Relaxed crystal structures

MgTiO3 (Pnma), relaxed in r2SCAN+U:
{"group": "Pnma", "cell": {"a": 5.273, "b": 7.413, "c": 5.047}, "sites": [["Mg", "4c", 0.0575, 0.25, 0.488], ["Ti", "4a", 0, 0, 0], ["O", "4c", 0.4423, 0.25, 0.6259], ["O", "8d", 0.1883, 0.5664, 0.6832]]}

ScTiO3 (Pnma), relaxed in r2SCAN+U:
{"group": "Pnma", "cell": {"a": 5.447, "b": 7.619, "c": 5.141}, "sites": [["Sc", "4c", 0.0705, 0.25, 0.4805], ["Ti", "4a", 0, 0, 0], ["O", "4c", 0.4273, 0.25, 0.6526], ["O", "8d", 0.1795, 0.5729, 0.6861]]}

AlTiO3 (Pnma), relaxed in r2SCAN+U:
{"group": "Pnma", "cell": {"a": 5.202, "b": 7.094, "c": 4.872}, "sites": [["Ti", "4c", 0.0785, 0.25, 0.4765], ["Al", "4a", 0, 0, 0], ["O", "4c", 0.4459, 0.25, 0.6276], ["O", "8d", 0.1882, 0.5622, 0.6836]]}

CrTiO3 (Pna21), relaxed in r2SCAN+U:
{"group": "Pna2_1", "cell": {"a": 5.212, "b": 5.166, "c": 7.361}, "sites": [["Cr", "4a", 0.0218, 0.0046, 0], ["Ti", "4a", 0.0302, 0.5028, 0.2843], ["O", "4a", 0.0818, 0.1317, 0.7429], ["O", "4a", 0.1268, 0.6479, 0.5501], ["O", "4a", 0.2309, 0.7035, 0.9076]]}
